Relaxed structures: RbNaPtAs2

One point defect at a time was put into RbNaPtAs2: Na vacancy; As interstitial; Li interstitial. The perfect cell has 30 atoms. Its lattice was held, and the atoms relaxed.

RbNaPtAs2 (C2/c), relaxed in r2SCAN:
{"group": "C2/c", "cell": {"a": 6.628, "b": 12.632, "c": 6.186, "beta": 90.0}, "sites": [["As", "8f", 0.1826, 0.1233, 0.7511], ["Na", "4e", 0, 0.2001, 0.25], ["Pt", "4a", 0, 0, 0], ["Rb", "4e", 0, 0.4002, 0.75]]}

RbNaPtAs2 (C2/c), relaxed in PBEsol:
{"group": "C2/c", "cell": {"a": 6.538, "b": 12.634, "c": 6.107, "beta": 90.0}, "sites": [["As", "8f", 0.1862, 0.1234, 0.7487], ["Na", "4e", 0, 0.2003, 0.25], ["Pt", "4a", 0, 0, 0], ["Rb", "4e", 0, 0.3997, 0.75]]}

RbNaPtAs2 (C2/c), relaxed in r2SCAN+D3(BJ):
{"group": "C2/c", "cell": {"a": 6.529, "b": 12.575, "c": 6.083, "beta": 90.0}, "sites": [["As", "8f", 0.185, 0.1256, 0.7512], ["Na", "4e", 0, 0.2001, 0.25], ["Pt", "4a", 0, 0, 0], ["Rb", "4e", 0, 0.4006, 0.75]]}

A neutral Na vacancy in RbNaPtAs2 (C2/c), 30-atom cell, relaxed in r2SCAN:
{"group": "C2", "cell": {"a": 14.036, "b": 12.632, "c": 9.067, "beta": 104.85}, "sites": [["As", "4c", 0.06, 0.8785, 0.1238], ["As", "4c", 0.061, 0.1249, 0.6211], ["As", "4c", 0.1067, 0.6245, 0.7212], ["As", "4c", 0.1075, 0.3726, 0.2105], ["As", "4c", 0.2273, 0.6305, 0.967], ["As", "4c", 0.229, 0.3693, 0.4522], ["Na", "2a", 0, 0.548, 0], ["Na", "4c", 0.1687, 0.0488, 0.3343], ["Na", "4c", 0.1692, 0.9517, 0.8383], ["Pt", "4c", 0.0826, 0.7524, 0.921], ["Pt", "4c", 0.0852, 0.2458, 0.4137], ["Pt", "4c", 0.2484, 0.7505, 0.7577], ["Rb", "2a", 0, 0.1524, 0], ["Rb", "2b", 0, 0.8484, 0.5], ["Rb", "4c", 0.1542, 0.3561, 0.8061], ["Rb", "4c", 0.1596, 0.6449, 0.3403]]}

A neutral Na vacancy in RbNaPtAs2 (C2/c), 30-atom cell, relaxed in PBEsol:
{"group": "C2", "cell": {"a": 13.853, "b": 12.634, "c": 8.946, "beta": 104.88}, "sites": [["As", "4c", 0.0614, 0.8775, 0.126], ["As", "4c", 0.0622, 0.1248, 0.6239], ["As", "4c", 0.1057, 0.6236, 0.7177], ["As", "4c", 0.1064, 0.3728, 0.2088], ["As", "4c", 0.2288, 0.6308, 0.9687], ["As", "4c", 0.2299, 0.3695, 0.4557], ["Na", "2a", 0, 0.5483, 0], ["Na", "4c", 0.1682, 0.0488, 0.3342], ["Na", "4c", 0.1695, 0.9514, 0.839], ["Pt", "4c", 0.0825, 0.7522, 0.9196], ["Pt", "4c", 0.0847, 0.2465, 0.4143], ["Pt", "4c", 0.2484, 0.7503, 0.756], ["Rb", "2a", 0, 0.1518, 0], ["Rb", "2b", 0, 0.8491, 0.5], ["Rb", "4c", 0.1535, 0.3574, 0.8057], ["Rb", "4c", 0.1602, 0.6446, 0.3396]]}

A neutral Na vacancy in RbNaPtAs2 (C2/c), 30-atom cell, relaxed in r2SCAN+D3(BJ):
{"group": "C2", "cell": {"a": 13.807, "b": 12.575, "c": 8.924, "beta": 104.75}, "sites": [["As", "4c", 0.061, 0.8792, 0.1252], ["As", "4c", 0.0619, 0.1234, 0.6231], ["As", "4c", 0.1056, 0.6219, 0.7172], ["As", "4c", 0.1068, 0.3749, 0.2089], ["As", "4c", 0.2281, 0.6276, 0.9665], ["As", "4c", 0.2295, 0.3722, 0.4544], ["Na", "2a", 0, 0.5483, 0], ["Na", "4c", 0.1683, 0.0491, 0.3347], ["Na", "4c", 0.1687, 0.9514, 0.8374], ["Pt", "4c", 0.0829, 0.752, 0.9197], ["Pt", "4c", 0.0846, 0.2473, 0.4143], ["Pt", "4c", 0.2485, 0.7502, 0.7558], ["Rb", "2a", 0, 0.1524, 0], ["Rb", "2b", 0, 0.8482, 0.5], ["Rb", "4c", 0.1559, 0.3555, 0.8099], ["Rb", "4c", 0.1605, 0.6457, 0.3397]]}

A neutral As interstitial in RbNaPtAs2 (C2/c), 30-atom cell, relaxed in r2SCAN:
31
Lattice="-6.6283 0 6.1863 3.3141 -6.316 6.1863 3.3141 6.316 6.1863" pbc="T T T"
Pt 0.005 -0.049 0.133
Pt 0.014 -0.073 3.149
As 1.2 -1.74 4.616
Na 0.26 2.535 4.637
As -1.216 -1.64 4.672
Pt 0.055 -0.085 6.159
Na 0.047 -2.575 7.717
As -1.145 1.516 7.672
As 1.271 1.513 7.655
Na 3.35 3.732 7.694
As 2.127 -4.756 7.845
Rb 3.39 -1.351 7.815
Rb -3.258 -1.276 7.784
Rb -0.012 5.024 7.814
As -5.393 1.558 7.858
Pt 0.061 -0.018 9.229
As -3.208 3.719 9.867
As -1.127 -1.652 10.739
Rb 0.32 -4.937 10.753
Na -3.272 -3.946 10.826
As 1.3 -1.565 10.757
Rb 3.126 1.377 10.799
Na -0.204 2.557 10.768
As 5.103 -1.174 10.985
Rb -3.308 0.763 10.989
As -1.695 5.241 11.006
Pt 0.049 -0.003 12.283
Na 0.025 -2.72 13.284
As -1.181 1.483 13.896
As 1.221 1.492 13.895
Pt 0.035 -0.159 15.364

A neutral As interstitial in RbNaPtAs2 (C2/c), 30-atom cell, relaxed in PBEsol:
31
Lattice="-6.5384 0 6.1065 3.2692 -6.3169 6.1065 3.2692 6.3169 6.1065" pbc="T T T"
Pt 0.013 -0.034 0.154
Pt 0.009 -0.071 3.13
As 1.191 -1.742 4.575
As -1.244 -1.634 4.631
Na 0.266 2.543 4.592
Pt 0.041 -0.077 6.096
Na 0.045 -2.581 7.621
As -1.169 1.527 7.599
As 1.271 1.525 7.555
Na 3.311 3.734 7.584
Rb 3.346 -1.367 7.694
Rb -3.215 -1.289 7.687
Rb 0 5.02 7.717
As 2.092 -4.743 7.764
As -5.274 1.557 7.791
Pt 0.067 -0.015 9.109
As -3.192 3.696 9.731
Rb 0.302 -4.933 10.62
As -1.124 -1.663 10.585
As 1.326 -1.568 10.6
Na -0.212 2.558 10.631
Na -3.23 -3.956 10.662
Rb 3.079 1.404 10.65
As 5.016 -1.136 10.843
Rb -3.259 0.762 10.834
As -1.665 5.238 10.863
Pt 0.056 -0.01 12.108
Na 0.034 -2.713 13.088
As -1.186 1.47 13.709
As 1.236 1.479 13.707
Pt 0.039 -0.192 15.136

A neutral As interstitial in RbNaPtAs2 (C2/c), 30-atom cell, relaxed in r2SCAN+D3(BJ):
31
Lattice="-6.5292 0 6.0828 3.2646 -6.2874 6.0828 3.2646 6.2874 6.0828" pbc="T T T"
Pt 0 -0.048 0.137
Pt 0.008 -0.068 3.101
As 1.194 -1.752 4.541
As -1.219 -1.653 4.602
Na 0.247 2.524 4.564
Pt 0.048 -0.08 6.063
As 1.264 1.544 7.523
Na 0.038 -2.565 7.589
As -1.149 1.539 7.554
Na 3.307 3.715 7.561
As 2.081 -4.704 7.712
Rb -3.207 -1.271 7.671
Rb 3.337 -1.339 7.655
As -5.294 1.574 7.727
Rb -0.01 5.002 7.69
Pt 0.068 -0.014 9.073
As -3.167 3.676 9.692
As -1.12 -1.67 10.549
Rb 0.286 -4.917 10.583
Na -3.22 -3.919 10.647
As 1.308 -1.582 10.566
Rb 3.099 1.374 10.616
Na -0.197 2.544 10.593
As 5 -1.19 10.805
Rb -3.253 0.754 10.8
As -1.652 5.182 10.834
Pt 0.06 -0.005 12.073
Na 0.029 -2.711 13.037
As -1.173 1.498 13.665
As 1.224 1.504 13.668
Pt 0.035 -0.165 15.11

A neutral Li interstitial in RbNaPtAs2 (C2/c), 30-atom cell, relaxed in r2SCAN:
31
Lattice="-6.6283 0 6.1863 3.3141 -6.316 6.1863 3.3141 6.316 6.1863" pbc="T T T"
Pt 0.095 -0.027 3.165
As -1.179 -1.583 4.656
As 1.255 -1.605 4.725
Na 0.095 2.568 4.69
Pt -0.02 -0.005 6.208
Pt -6.489 0.009 6.291
Na 0.051 -2.557 7.739
Rb -3.273 -1.298 7.733
As -1.24 1.596 7.742
As 1.192 1.591 7.722
Na 3.374 3.767 7.685
As 2.282 -4.723 7.824
Rb 3.375 -1.297 7.829
Rb 0.06 5.058 7.784
As -5.225 1.602 7.92
Pt -0.006 0.025 9.243
Li -3.498 3.437 9.467
Rb 0.087 -5.12 10.702
As -1.197 -1.591 10.736
As 1.275 -1.511 10.717
Na -3.285 -3.881 10.8
Rb 3.269 1.347 10.828
Na -0.024 2.551 10.811
As -1.941 4.79 10.935
As 5.287 -1.344 11.021
Rb -3.265 1.027 11.116
Pt 0.029 -0.007 12.307
Na 0.097 -2.697 13.082
As 1.252 1.431 13.927
As -1.158 1.448 13.986
Pt 0.037 -0.213 15.453

A neutral Li interstitial in RbNaPtAs2 (C2/c), 30-atom cell, relaxed in PBEsol:
31
Lattice="-6.5384 0 6.1065 3.2692 -6.3169 6.1065 3.2692 6.3169 6.1065" pbc="T T T"
Pt 0.074 -0.008 3.16
As -1.211 -1.573 4.633
As 1.237 -1.607 4.68
Na 0.066 2.575 4.662
Pt -0.03 0.013 6.148
Pt -6.352 0.067 6.243
Na 0.041 -2.563 7.641
As 1.207 1.61 7.615
As 2.193 -4.731 7.746
Rb -3.216 -1.294 7.661
Rb 3.337 -1.317 7.692
As -1.273 1.62 7.668
Na 3.336 3.778 7.677
Rb 0.041 5.03 7.68
As -5.136 1.599 7.846
Pt -0.002 0.046 9.114
Li -3.42 3.413 9.233
Rb 0.055 -5.146 10.541
Na -3.233 -3.859 10.627
As -1.201 -1.587 10.565
As 1.3 -1.49 10.551
Rb 3.257 1.331 10.697
Na -0.012 2.537 10.688
As -1.96 4.763 10.819
As 5.31 -1.378 10.905
Rb -3.233 1.035 10.977
Pt 0.022 -0.019 12.134
Na 0.083 -2.739 12.823
As 1.266 1.434 13.718
As -1.173 1.442 13.795
Pt 0.059 -0.191 15.234

A neutral Li interstitial in RbNaPtAs2 (C2/c), 30-atom cell, relaxed in r2SCAN+D3(BJ):
31
Lattice="-6.5292 0 6.0828 3.2646 -6.2874 6.0828 3.2646 6.2874 6.0828" pbc="T T T"
Pt 0.08 -0.023 3.111
As -1.191 -1.595 4.586
As 1.246 -1.609 4.646
Na 0.082 2.553 4.605
Pt -0.029 0.002 6.112
Pt -6.408 0.005 6.177
Na 0.044 -2.546 7.612
Rb -3.226 -1.289 7.616
As -1.248 1.62 7.633
As 1.18 1.621 7.597
Na 3.322 3.749 7.576
As 2.218 -4.675 7.684
Rb 3.324 -1.284 7.677
Rb 0.054 5.042 7.651
As -5.145 1.61 7.768
Pt 0.001 0.027 9.094
Li -3.395 3.364 9.286
Rb 0.077 -5.088 10.545
As 1.283 -1.525 10.536
Na -3.228 -3.854 10.614
As -1.2 -1.603 10.554
Na -0.003 2.535 10.638
Rb 3.253 1.334 10.656
As 5.203 -1.4 10.817
As -1.9 4.737 10.757
Rb -3.216 1.033 10.929
Pt 0.038 -0.003 12.102
Na 0.082 -2.67 12.868
As 1.252 1.461 13.697
As -1.153 1.472 13.758
Pt 0.045 -0.221 15.182
